Relaxed point defects in OAl2C7Si6 (Pmc21)

Each is one defect in a periodic cell, named by the atoms that it adds and removes. Nearby atoms may have rearranged, and its site needn't be the most stable one. Unless it was free, the lattice is the bulk crystal's, which may come from another functional.

One interstitial C atom (Al24C85O12Si72, charge +1, atomic moments summing to 0.5 μB), loosely relaxed in r2SCAN:
193
Lattice="0 0 -10.1225 9.3305 0 -5.0613 0 -21.3961 0" pbc="T T T"
Al 6.222 -20.356 -13.395
Al 7.809 -1.892 -13.392
Al 9.33 -20.454 -13.324
Si 7.778 -12.47 -13.251
Si 6.222 -9.82 -13.26
Si 7.779 -7.173 -13.271
Si 6.222 -4.535 -13.283
Si 7.781 -17.78 -13.241
Si 6.222 -15.123 -13.243
O 6.222 -0.836 -12.873
C 7.778 -19.608 -12.702
O 9.309 -0.881 -12.718
C 6.222 -16.91 -12.606
C 4.667 -14.249 -12.617
C 7.778 -14.249 -12.617
C 6.222 -11.593 -12.625
C 4.666 -8.941 -12.636
C 7.778 -8.941 -12.635
C 6.222 -6.299 -12.646
C 4.666 -3.668 -12.643
C 7.778 -3.668 -12.643
Al 6.221 -0.624 -11.083
Al 1.563 -19.531 -10.801
Al 4.65 -19.467 -10.786
Al 7.795 -19.467 -10.786
Si 4.668 -3.7 -10.79
Si 7.777 -3.701 -10.791
Si 1.57 -3.605 -10.753
Al 3.22 -0.932 -10.793
Al 9.225 -0.933 -10.791
Si 3.107 -16.865 -10.705
Si 6.222 -16.856 -10.705
Si 1.556 -14.226 -10.714
Si 4.665 -14.225 -10.714
Si 7.779 -14.225 -10.714
Si 3.111 -11.582 -10.723
Si 6.222 -11.583 -10.723
Si 1.556 -8.933 -10.732
Si 4.665 -8.939 -10.733
Si 7.78 -8.939 -10.733
Si 3.11 -6.286 -10.741
Si 6.222 -6.31 -10.746
O 3.149 -20.539 -10.175
O 9.297 -20.54 -10.175
O 6.222 -20.447 -10.162
C 1.645 -1.785 -10.221
C 4.869 -1.791 -10.236
C 7.576 -1.789 -10.238
C 1.561 -17.747 -10.065
C 4.666 -17.702 -10.061
C 7.78 -17.702 -10.061
C 0.003 -15.106 -10.084
C 3.108 -15.098 -10.083
C 6.222 -15.092 -10.083
C 1.555 -12.454 -10.091
C 4.666 -12.454 -10.091
C 7.779 -12.454 -10.091
C 0.002 -9.802 -10.1
C 3.11 -9.805 -10.1
C 6.222 -9.805 -10.101
C 4.664 -7.158 -10.109
C 7.781 -7.158 -10.109
C 1.557 -7.149 -10.107
C 0.014 -4.481 -10.111
C 3.116 -4.488 -10.108
C 6.222 -4.523 -10.12
C 9.329 -4.488 -10.108
C 6.223 -1.937 -9.595
Al 3.118 -20.445 -8.254
Al 9.326 -20.445 -8.254
Al 1.6 -1.865 -8.286
Al 6.222 -20.389 -8.213
Si 1.558 -17.793 -8.186
Si 4.661 -17.764 -8.186
Si 7.783 -17.764 -8.187
Si 0.003 -15.124 -8.182
Si 3.108 -15.12 -8.18
Si 6.222 -15.118 -8.18
Si 1.556 -12.468 -8.189
Si 4.666 -12.468 -8.189
Si 7.779 -12.468 -8.189
Si 0.002 -9.821 -8.198
Si 3.111 -9.82 -8.198
Si 6.222 -9.82 -8.198
Si 1.559 -7.173 -8.204
Si 4.666 -7.171 -8.204
Si 7.778 -7.172 -8.204
Si 0.016 -4.525 -8.216
Si 3.115 -4.519 -8.2
Si 6.222 -4.522 -8.205
Al 4.801 -1.855 -8.177
Al 7.645 -1.854 -8.179
C 1.553 -19.614 -7.66
C 4.652 -19.564 -7.666
C 7.793 -19.564 -7.667
O 3.141 -0.862 -7.663
O 9.304 -0.861 -7.663
C 1.555 -14.244 -7.555
C 4.665 -14.246 -7.555
C 7.78 -14.246 -7.555
C 0.001 -11.592 -7.563
C 3.111 -11.592 -7.563
C 6.222 -11.592 -7.563
C 1.557 -8.941 -7.572
C 4.667 -8.941 -7.574
C 7.778 -8.941 -7.573
C 0.003 -6.291 -7.581
C 3.11 -6.29 -7.582
C 6.222 -6.295 -7.583
C 1.558 -3.653 -7.568
C 4.662 -3.673 -7.567
C 7.783 -3.672 -7.567
C 0.006 -16.912 -7.545
C 3.105 -16.905 -7.544
C 6.222 -16.902 -7.543
O 6.223 -0.705 -7.469
Al 4.648 -19.507 -5.756
Al 7.797 -19.506 -5.757
Al 1.552 -19.531 -5.74
Si 1.559 -14.226 -5.653
Si 4.667 -14.23 -5.653
Si 7.778 -14.231 -5.653
Si 0.003 -11.582 -5.66
Si 3.113 -11.581 -5.661
Si 6.222 -11.582 -5.661
Si 1.557 -8.933 -5.671
Si 4.666 -8.93 -5.672
Si 7.779 -8.93 -5.672
Si 0.004 -6.286 -5.68
Si 3.107 -6.273 -5.679
Si 6.223 -6.276 -5.682
Si 1.544 -3.604 -5.691
Si 4.659 -3.615 -5.691
Si 7.785 -3.615 -5.691
Al 3.067 -0.946 -5.743
Si 0.007 -16.865 -5.644
Si 3.108 -16.877 -5.643
Si 6.222 -16.877 -5.642
Al 6.223 -0.914 -5.646
C 1.47 -1.786 -5.156
C 4.636 -1.804 -5.173
C 7.808 -1.803 -5.171
O 3.107 -20.54 -5.119
O 6.223 -20.497 -5.121
C 4.665 -7.145 -5.05
C 6.222 -4.484 -5.053
C 1.553 -17.747 -5.004
C 4.665 -17.74 -4.996
C 7.78 -17.74 -4.996
C 0.007 -15.098 -5.023
C 3.111 -15.106 -5.022
C 6.222 -15.106 -5.022
C 1.559 -12.454 -5.03
C 4.667 -12.456 -5.03
C 7.777 -12.456 -5.03
C 0.004 -9.805 -5.038
C 3.112 -9.803 -5.04
C 6.222 -9.801 -5.04
C 1.557 -7.149 -5.045
C 7.78 -7.145 -5.049
C 3.101 -4.481 -5.05
Al 4.636 -1.892 -3.271
Al 3.114 -20.453 -3.201
Si 3.099 -4.525 -3.154
Al 1.516 -1.865 -3.222
Si 1.556 -17.793 -3.125
Si 4.663 -17.779 -3.119
Si 0.007 -15.12 -3.12
Si 3.111 -15.124 -3.121
Si 1.558 -12.468 -3.128
Si 4.667 -12.47 -3.128
Si 0.002 -9.82 -3.136
Si 3.111 -9.82 -3.137
Si 1.555 -7.172 -3.143
Si 4.665 -7.173 -3.149
Si 0 -4.518 -3.139
C 1.561 -19.613 -2.599
C 4.666 -19.608 -2.58
O 3.136 -0.878 -2.595
C 0.009 -16.905 -2.483
C 3.108 -16.912 -2.484
C 1.559 -14.244 -2.493
C 0.002 -11.592 -2.501
C 3.112 -11.592 -2.502
C 1.557 -8.941 -2.511
C 0.004 -6.29 -2.521
C 3.111 -6.291 -2.519
C 1.556 -3.654 -2.507
Al 0.047 -0.946 -0.682
Si 0.006 -16.877 -0.582
Si 0.001 -11.581 -0.599
Si 0.007 -6.273 -0.618
O 0.007 -20.54 -0.058

One interstitial C atom (Al24C85O12Si72, charge +3, atomic moments summing to 0.5 μB), loosely relaxed in r2SCAN:
193
Lattice="0 0 -10.1225 9.3305 0 -5.0613 0 -21.3961 0" pbc="T T T"
C 9.329 -9.801 -15.159
Al 7.793 -1.891 -13.352
Al 6.22 -20.483 -13.321
Si 7.789 -17.784 -13.275
Si 6.22 -15.119 -13.271
Si 7.773 -12.452 -13.268
Si 6.22 -9.801 -13.258
Si 9.327 -9.803 -13.258
Si 7.776 -7.157 -13.247
Si 6.22 -4.517 -13.238
C 7.803 -19.604 -12.798
O 6.221 -0.867 -12.735
C 6.22 -16.918 -12.64
C 4.666 -14.25 -12.65
C 7.774 -14.25 -12.65
C 6.22 -11.589 -12.636
C 9.326 -11.589 -12.636
C 4.665 -8.934 -12.625
C 7.775 -8.934 -12.625
C 6.22 -6.285 -12.616
C 4.663 -3.651 -12.593
C 7.778 -3.651 -12.592
Al 4.65 -19.526 -10.89
Al 7.791 -19.526 -10.89
Al 6.22 -1.022 -10.87
Al 1.547 -19.532 -10.814
Si 3.081 -16.861 -10.762
Si 6.22 -16.873 -10.751
Si 4.641 -14.208 -10.757
Si 7.798 -14.208 -10.757
Al 3.113 -0.958 -10.803
Al 9.327 -0.958 -10.803
Si 1.548 -14.207 -10.743
Si 3.105 -11.562 -10.736
Si 6.22 -11.562 -10.738
Si 1.554 -8.92 -10.724
Si 4.664 -8.917 -10.725
Si 7.775 -8.917 -10.725
Si 3.109 -6.269 -10.715
Si 6.22 -6.27 -10.715
Si 1.554 -3.607 -10.72
Si 4.664 -3.618 -10.718
Si 7.776 -3.618 -10.718
O 6.22 -20.525 -10.282
O 3.155 -20.506 -10.191
O 9.285 -20.504 -10.192
C 1.561 -1.779 -10.194
C 4.669 -1.776 -10.183
C 7.771 -1.776 -10.183
C 1.552 -17.739 -10.102
C 4.652 -17.741 -10.126
C 7.787 -17.741 -10.128
C 0.001 -15.102 -10.117
C 3.103 -15.103 -10.12
C 6.219 -15.105 -10.125
C 1.554 -12.451 -10.107
C 4.664 -12.454 -10.11
C 7.775 -12.454 -10.11
C 3.111 -9.8 -10.097
C 6.22 -9.8 -10.098
C 9.329 -9.8 -10.097
C 1.556 -7.146 -10.088
C 4.665 -7.143 -10.088
C 7.775 -7.143 -10.087
C 0.004 -4.48 -10.077
C 3.108 -4.477 -10.078
C 6.22 -4.48 -10.078
Al 6.22 -20.735 -8.478
Al 0.059 -20.472 -8.271
Al 3.208 -20.455 -8.279
Al 9.232 -20.455 -8.278
Si 4.539 -17.704 -8.305
Si 7.9 -17.705 -8.305
Si 6.22 -14.912 -8.294
Al 1.559 -1.874 -8.279
Al 4.648 -1.932 -8.274
Al 7.793 -1.932 -8.274
Si 1.547 -17.789 -8.228
Si 0.003 -15.113 -8.215
Si 3.086 -15.099 -8.225
Si 1.549 -12.449 -8.207
Si 4.663 -12.429 -8.215
Si 7.776 -12.429 -8.215
Si 3.11 -9.802 -8.197
Si 6.22 -9.798 -8.198
Si 9.329 -9.802 -8.197
Si 1.554 -7.163 -8.186
Si 4.663 -7.163 -8.186
Si 7.777 -7.163 -8.186
Si 0.004 -4.516 -8.177
Si 3.107 -4.529 -8.178
Si 6.22 -4.535 -8.178
C 1.643 -19.597 -7.686
O 0.013 -0.851 -7.653
O 3.17 -0.821 -7.653
O 9.271 -0.822 -7.653
C 4.866 -19.553 -7.645
C 7.574 -19.554 -7.644
C 0.008 -16.909 -7.585
C 3.081 -16.887 -7.575
C 4.662 -14.265 -7.577
C 7.778 -14.266 -7.577
C 1.552 -14.238 -7.583
C 3.108 -11.595 -7.571
C 6.22 -11.591 -7.573
C 1.554 -8.941 -7.564
C 4.664 -8.939 -7.563
C 7.776 -8.939 -7.563
C 0.002 -6.285 -7.555
C 3.107 -6.293 -7.554
C 6.22 -6.298 -7.554
O 6.221 -0.923 -7.636
C 6.22 -17.319 -7.489
C 4.664 -3.683 -7.532
C 7.777 -3.683 -7.532
C 1.562 -3.646 -7.536
C 6.22 -18.872 -7.415
Al 1.564 -19.532 -5.753
Si 0.027 -16.861 -5.7
Si 3.106 -16.865 -5.665
Si 1.561 -14.207 -5.682
Si 4.664 -14.22 -5.664
Si 7.775 -14.221 -5.664
Si 0.004 -11.562 -5.674
Si 3.11 -11.566 -5.668
Si 6.22 -11.565 -5.667
Si 9.329 -11.566 -5.668
Si 1.555 -8.92 -5.662
Si 4.664 -8.918 -5.661
Si 7.775 -8.918 -5.661
Si 0 -6.269 -5.654
Si 3.108 -6.27 -5.652
Si 6.22 -6.271 -5.652
Si 1.555 -3.607 -5.659
Si 4.662 -3.622 -5.658
Si 7.778 -3.623 -5.658
Al 3.11 -0.965 -5.738
Al 6.22 -0.995 -5.716
Al 4.673 -19.553 -5.623
Al 7.768 -19.553 -5.624
Si 6.22 -16.903 -5.595
O 6.221 -20.558 -5.124
O 3.102 -20.528 -5.137
C 0.005 -15.102 -5.059
C 3.109 -15.102 -5.056
C 6.22 -15.117 -5.069
C 1.549 -1.778 -5.132
C 4.656 -1.801 -5.135
C 7.784 -1.801 -5.135
C 1.557 -17.739 -5.04
C 4.65 -17.732 -5.025
C 7.79 -17.732 -5.025
C 1.555 -12.451 -5.046
C 4.666 -12.458 -5.049
C 7.773 -12.458 -5.049
C 3.11 -9.801 -5.037
C 6.22 -9.8 -5.037
C 1.554 -7.146 -5.026
C 4.664 -7.143 -5.026
C 7.777 -7.143 -5.026
C 0.001 -4.478 -5.017
C 3.106 -4.48 -5.016
C 6.22 -4.482 -5.016
Al 3.05 -20.472 -3.21
Si 1.562 -17.79 -3.166
Si 4.651 -17.784 -3.153
Si 0.023 -15.099 -3.164
Si 3.106 -15.113 -3.154
Al 1.551 -1.873 -3.218
Al 4.648 -1.89 -3.229
Si 4.667 -12.451 -3.146
Si 1.56 -12.449 -3.146
Si 3.112 -9.803 -3.135
Si 1.555 -7.163 -3.125
Si 4.665 -7.157 -3.125
Si 0.003 -4.529 -3.116
Si 3.106 -4.516 -3.116
C 4.637 -19.604 -2.676
C 1.467 -19.597 -2.624
O 3.098 -0.851 -2.591
C 0.028 -16.887 -2.514
C 3.102 -16.909 -2.523
C 1.558 -14.238 -2.522
C 0.001 -11.595 -2.51
C 3.113 -11.589 -2.513
C 1.556 -8.941 -2.503
C 0.003 -6.293 -2.493
C 3.108 -6.285 -2.493
C 1.548 -3.646 -2.475
Al 0 -0.965 -0.676
Si 0.003 -16.866 -0.604
Si 0.002 -6.27 -0.591
O 0.009 -20.528 -0.076

One interstitial C atom (Al24C85O12Si72, charge -1, atomic moments summing to 0.5 μB), loosely relaxed in r2SCAN:
193
Lattice="0 0 -10.1225 9.3305 0 -5.0613 0 -21.3961 0" pbc="T T T"
C 9.324 -15.099 -15.166
C 9.324 -9.796 -15.178
Al 7.77 -1.847 -13.394
Si 6.213 -15.122 -13.265
Si 9.329 -15.122 -13.265
Si 7.771 -12.466 -13.267
Si 6.217 -9.809 -13.276
Si 9.324 -9.809 -13.275
Si 7.77 -7.153 -13.282
Si 6.218 -4.5 -13.287
Si 9.323 -4.5 -13.287
Al 6.19 -20.438 -13.206
Si 7.771 -17.794 -13.201
C 4.665 -8.932 -12.651
C 7.771 -8.931 -12.65
C 6.219 -6.281 -12.657
C 9.323 -6.281 -12.657
O 6.209 -0.873 -12.723
C 7.771 -19.593 -12.607
C 6.195 -16.893 -12.634
C 4.657 -14.235 -12.637
C 7.771 -14.241 -12.635
C 6.217 -11.583 -12.643
C 9.325 -11.583 -12.642
C 7.77 -3.635 -12.64
Al 1.533 -19.537 -10.77
Al 4.632 -19.525 -10.797
Si 3.099 -6.261 -10.756
Si 6.216 -6.254 -10.753
Si 9.324 -6.254 -10.753
Si 1.543 -3.584 -10.768
Si 4.646 -3.611 -10.777
Si 7.77 -3.58 -10.752
Al 6.188 -0.983 -10.818
Al 3.084 -0.95 -10.824
Si 3.106 -16.879 -10.717
Si 6.2 -16.84 -10.744
Si 1.549 -14.226 -10.731
Si 4.652 -14.211 -10.733
Si 7.77 -14.218 -10.731
Si 3.102 -11.565 -10.739
Si 6.214 -11.568 -10.74
Si 9.327 -11.567 -10.739
Si 1.546 -8.914 -10.748
Si 4.659 -8.913 -10.748
Si 7.77 -8.914 -10.747
Al 7.771 -19.522 -10.523
C 4.624 -1.834 -10.254
O 6.07 -20.614 -10.231
O 3.1 -20.533 -10.172
C 7.771 -17.59 -10.157
C 1.514 -1.781 -10.243
C 7.77 -1.776 -10.204
C 1.555 -17.73 -10.078
C 4.668 -17.729 -10.07
C 3.105 -15.094 -10.101
C 6.2 -15.068 -10.103
C 1.549 -12.446 -10.109
C 4.655 -12.435 -10.109
C 7.77 -12.439 -10.11
C 3.102 -9.789 -10.117
C 6.215 -9.792 -10.118
C 9.326 -9.791 -10.117
C 1.544 -7.142 -10.124
C 4.659 -7.138 -10.125
C 7.77 -7.14 -10.124
C 3.095 -4.489 -10.128
C 6.213 -4.478 -10.127
C 9.327 -4.478 -10.127
O 0.088 -20.53 -10.016
Al 6.177 -20.574 -8.315
Al 3.127 -20.443 -8.253
C 7.77 -19.463 -8.294
Si 7.771 -17.637 -8.298
Al 1.535 -1.861 -8.323
Al 4.604 -1.924 -8.34
Al 7.77 -1.83 -8.269
Si 1.567 -17.788 -8.198
Si 4.682 -17.802 -8.19
Si 3.109 -15.125 -8.197
Si 6.205 -15.102 -8.199
Si 1.551 -12.461 -8.206
Si 4.656 -12.454 -8.206
Si 7.771 -12.456 -8.208
Si 3.103 -9.804 -8.214
Si 6.216 -9.804 -8.215
Si 9.325 -9.804 -8.214
Si 1.545 -7.157 -8.221
Si 4.661 -7.155 -8.221
Si 7.77 -7.153 -8.22
Si 3.099 -4.525 -8.227
Si 6.215 -4.503 -8.222
Si 9.326 -4.503 -8.222
Al 0.021 -20.439 -8.146
O 6.069 -0.987 -7.751
O 0.002 -0.874 -7.662
O 3.092 -0.867 -7.693
C 1.593 -19.57 -7.644
C 4.704 -19.611 -7.64
C 0.016 -16.892 -7.572
C 3.12 -16.903 -7.559
C 6.213 -16.877 -7.556
C 9.329 -16.875 -7.557
C 1.554 -14.235 -7.575
C 4.655 -14.225 -7.572
C 7.771 -14.229 -7.577
C 3.103 -11.577 -7.58
C 6.214 -11.579 -7.582
C 9.327 -11.578 -7.581
C 1.546 -8.932 -7.589
C 4.66 -8.931 -7.59
C 7.771 -8.93 -7.589
C 3.1 -6.298 -7.596
C 6.216 -6.284 -7.596
C 9.325 -6.284 -7.596
C 1.552 -3.66 -7.593
C 4.643 -3.688 -7.582
C 7.771 -3.649 -7.585
C 7.769 -20.412 -7.134
Al 0.021 -0.983 -5.756
Al 3.126 -0.949 -5.763
Al 6.243 -0.862 -5.818
Al 9.297 -0.863 -5.816
Al 1.578 -19.525 -5.737
Al 4.678 -19.537 -5.709
Si 3.106 -16.879 -5.656
Si 6.22 -16.888 -5.654
Si 9.322 -16.887 -5.655
Si 0.011 -16.84 -5.683
Si 1.558 -14.211 -5.671
Si 4.662 -14.226 -5.67
Si 7.771 -14.227 -5.673
Si 3.109 -11.565 -5.677
Si 6.217 -11.572 -5.678
Si 9.325 -11.572 -5.678
Si 1.551 -8.913 -5.686
Si 4.664 -8.914 -5.687
Si 7.771 -8.915 -5.687
Si 3.112 -6.261 -5.694
Si 6.219 -6.251 -5.693
Si 9.322 -6.251 -5.693
Si 1.563 -3.61 -5.715
Si 4.668 -3.584 -5.707
Si 7.77 -3.576 -5.707
Al 7.771 -19.622 -5.423
O 0.14 -20.612 -5.169
C 1.586 -1.833 -5.192
C 4.697 -1.78 -5.182
C 7.77 -1.776 -5.19
O 3.111 -20.533 -5.111
C 3.109 -9.79 -5.056
C 6.217 -9.796 -5.056
C 1.551 -7.138 -5.063
C 4.667 -7.141 -5.063
C 7.771 -7.14 -5.062
C 3.115 -4.489 -5.067
C 6.221 -4.474 -5.065
C 9.32 -4.474 -5.064
O 6.123 -20.528 -4.955
C 1.544 -17.729 -5.009
C 4.657 -17.73 -5.016
C 7.772 -17.743 -4.991
C 0.01 -15.068 -5.042
C 3.106 -15.094 -5.04
C 6.218 -15.099 -5.043
C 1.556 -12.435 -5.048
C 4.662 -12.446 -5.048
C 7.771 -12.449 -5.048
Al 0.033 -20.572 -3.253
Al 1.606 -1.923 -3.278
Al 4.675 -1.86 -3.263
Al 3.083 -20.443 -3.192
Si 3.108 -9.803 -3.153
Si 1.55 -7.154 -3.16
Si 4.665 -7.157 -3.16
Si 3.111 -4.524 -3.166
Si 1.529 -17.802 -3.129
Si 4.643 -17.788 -3.137
Si 0.006 -15.102 -3.138
Si 3.101 -15.125 -3.135
Si 1.554 -12.454 -3.145
Si 4.66 -12.461 -3.145
O 0.14 -0.986 -2.687
C 1.507 -19.611 -2.579
C 4.617 -19.57 -2.582
O 3.119 -0.866 -2.631
C 3.091 -16.903 -2.498
C 1.556 -14.225 -2.511
C 3.108 -11.576 -2.52
C 1.55 -8.931 -2.529
C 3.111 -6.297 -2.535
C 1.567 -3.687 -2.521
C 4.659 -3.66 -2.533

One interstitial C atom (Al24C85O12Si72, charge -3, atomic moments summing to 0.6 μB), loosely relaxed in r2SCAN:
193
Lattice="0 0 -10.1225 9.3305 0 -5.0613 0 -21.3961 0" pbc="T T T"
C 9.327 -15.096 -15.169
C 9.329 -9.802 -15.164
Al 6.195 -20.436 -13.276
Si 6.222 -15.145 -13.264
Si 9.328 -15.145 -13.263
Si 7.775 -12.479 -13.264
Si 6.218 -9.82 -13.26
Si 7.775 -7.165 -13.254
Si 6.209 -4.54 -13.272
Si 7.775 -17.819 -13.234
Al 7.776 -1.878 -12.997
C 7.775 -19.608 -12.691
C 7.776 -3.822 -12.662
O 6.134 -0.806 -12.691
C 6.214 -16.911 -12.63
C 4.665 -14.248 -12.64
C 7.775 -14.248 -12.638
C 6.22 -11.596 -12.636
C 4.659 -8.954 -12.631
C 7.775 -8.95 -12.632
C 6.204 -6.324 -12.627
C 4.68 -3.658 -12.589
Al 4.506 -19.439 -10.925
Al 1.487 -19.546 -10.833
Si 7.775 -3.785 -10.802
Al 3.145 -0.943 -10.755
Al 7.772 -19.732 -10.704
Si 3.095 -16.859 -10.748
Si 6.223 -16.928 -10.724
Si 9.327 -16.928 -10.724
Si 7.775 -14.251 -10.734
Si 1.547 -14.229 -10.737
Si 4.668 -14.244 -10.737
Si 3.108 -11.587 -10.732
Si 6.221 -11.587 -10.732
Si 9.329 -11.587 -10.732
Si 1.556 -8.921 -10.728
Si 4.66 -8.933 -10.727
Si 7.775 -8.931 -10.73
Si 3.114 -6.256 -10.717
Si 6.202 -6.29 -10.721
Si 1.571 -3.587 -10.716
Si 4.694 -3.574 -10.7
C 7.775 -2.028 -10.67
Al 6.282 -0.808 -10.679
Al 9.269 -0.809 -10.68
O 5.826 -20.394 -10.354
O 3.042 -20.52 -10.229
C 1.586 -1.811 -10.16
C 7.775 -17.804 -10.08
C 1.546 -17.715 -10.127
C 4.624 -17.693 -10.101
C 3.1 -15.08 -10.115
C 6.224 -15.117 -10.111
C 9.327 -15.118 -10.11
C 1.55 -12.45 -10.106
C 4.667 -12.459 -10.108
C 7.775 -12.463 -10.107
C 3.108 -9.813 -10.102
C 6.219 -9.812 -10.103
C 1.557 -7.152 -10.097
C 4.655 -7.172 -10.092
C 7.775 -7.166 -10.101
C 0.01 -4.49 -10.108
C 3.122 -4.488 -10.078
C 6.21 -4.543 -10.079
C 4.715 -1.788 -10.13
C 7.774 -0.022 -9.484
Al 7.775 -1.704 -8.484
Al 6.338 -20.522 -8.365
Al 9.213 -20.522 -8.367
Al 3.16 -20.436 -8.306
Si 1.568 -17.779 -8.253
Al 0.025 -20.436 -8.214
Si 4.677 -17.827 -8.223
Si 7.775 -17.816 -8.183
Si 3.117 -15.133 -8.212
Si 6.22 -15.14 -8.208
Si 1.555 -12.478 -8.203
Si 4.668 -12.475 -8.205
Si 7.775 -12.475 -8.203
Si 0.001 -9.82 -8.199
Si 3.113 -9.821 -8.198
Si 6.221 -9.813 -8.199
Si 9.329 -9.814 -8.199
Si 1.562 -7.173 -8.193
Si 4.667 -7.151 -8.189
Si 7.775 -7.152 -8.196
Si 0.011 -4.54 -8.212
Si 3.104 -4.499 -8.175
Si 6.229 -4.478 -8.18
Si 9.322 -4.478 -8.18
Al 1.542 -1.842 -8.238
Al 4.673 -1.844 -8.202
C 1.617 -19.543 -7.772
C 4.735 -19.622 -7.698
C 0.006 -16.911 -7.568
C 3.12 -16.897 -7.588
C 6.22 -16.894 -7.577
C 1.555 -14.248 -7.579
C 4.669 -14.238 -7.581
C 7.775 -14.242 -7.578
C -0.001 -11.596 -7.574
C 3.112 -11.596 -7.575
C 6.221 -11.588 -7.575
C 9.329 -11.588 -7.575
C 1.561 -8.954 -7.57
C 4.667 -8.939 -7.569
C 7.775 -8.937 -7.571
C 0.016 -6.324 -7.566
C 3.108 -6.295 -7.561
C 6.228 -6.281 -7.564
C 9.323 -6.281 -7.564
C 7.776 -3.547 -7.581
O 3.091 -0.852 -7.619
O 0.087 -0.806 -7.629
C 7.775 -19.515 -7.545
C 1.541 -3.658 -7.529
C 4.651 -3.668 -7.531
O 6.128 -0.923 -7.497
Al 1.714 -19.44 -5.863
Al 4.734 -19.547 -5.772
Al 7.775 -19.535 -5.674
Si 3.125 -16.859 -5.687
Si 6.231 -16.885 -5.679
Si 9.32 -16.885 -5.678
Si 1.551 -14.244 -5.676
Si 4.672 -14.229 -5.676
Si 7.775 -14.235 -5.674
Si 3.111 -11.587 -5.671
Si 6.221 -11.577 -5.671
Si 9.329 -11.577 -5.671
Si 1.56 -8.934 -5.666
Si 4.664 -8.921 -5.667
Si 7.775 -8.916 -5.666
Si 0.018 -6.291 -5.66
Si 3.106 -6.256 -5.656
Si 6.22 -6.254 -5.665
Si 4.649 -3.588 -5.654
Al 6.235 -0.98 -5.653
Al 9.315 -0.98 -5.654
Al 3.075 -0.944 -5.694
Si 1.526 -3.575 -5.639
Si 7.775 -3.532 -5.636
O 0.396 -20.398 -5.289
O 3.178 -20.521 -5.168
O 6.225 -20.534 -5.083
O 9.326 -20.533 -5.084
C 4.674 -17.716 -5.065
C 3.12 -15.08 -5.053
C 1.505 -1.789 -5.07
C 4.633 -1.811 -5.098
C 1.595 -17.694 -5.04
C 7.775 -17.717 -4.989
C 6.223 -15.096 -5.047
C 1.552 -12.459 -5.047
C 4.67 -12.45 -5.045
C 7.775 -12.451 -5.045
C 0 -9.812 -5.042
C 3.112 -9.813 -5.041
C 6.221 -9.802 -5.041
C 1.565 -7.172 -5.031
C 4.663 -7.152 -5.036
C 7.775 -7.148 -5.035
C 0.011 -4.543 -5.017
C 3.098 -4.488 -5.017
C 6.209 -4.489 -5.046
C 7.776 -1.804 -4.924
Al 3.059 -20.436 -3.245
Si 1.543 -17.827 -3.162
Si 4.651 -17.779 -3.192
Si 3.103 -15.133 -3.151
Al 4.679 -1.842 -3.177
Si -0.001 -15.14 -3.147
Si 1.552 -12.475 -3.143
Si 4.665 -12.478 -3.142
Si 3.106 -9.821 -3.137
Si 1.553 -7.151 -3.128
Si 4.658 -7.173 -3.132
Si 3.116 -4.499 -3.113
Al 1.548 -1.844 -3.142
C 4.603 -19.543 -2.711
C 1.486 -19.621 -2.637
O 3.13 -0.852 -2.557
C 0 -16.894 -2.516
C 3.099 -16.896 -2.527
C 1.551 -14.238 -2.519
C 3.107 -11.595 -2.514
C 1.553 -8.939 -2.508
C 3.113 -6.295 -2.499
C 1.569 -3.667 -2.471
O 0.093 -0.921 -2.437
Si 0 -6.254 -0.604
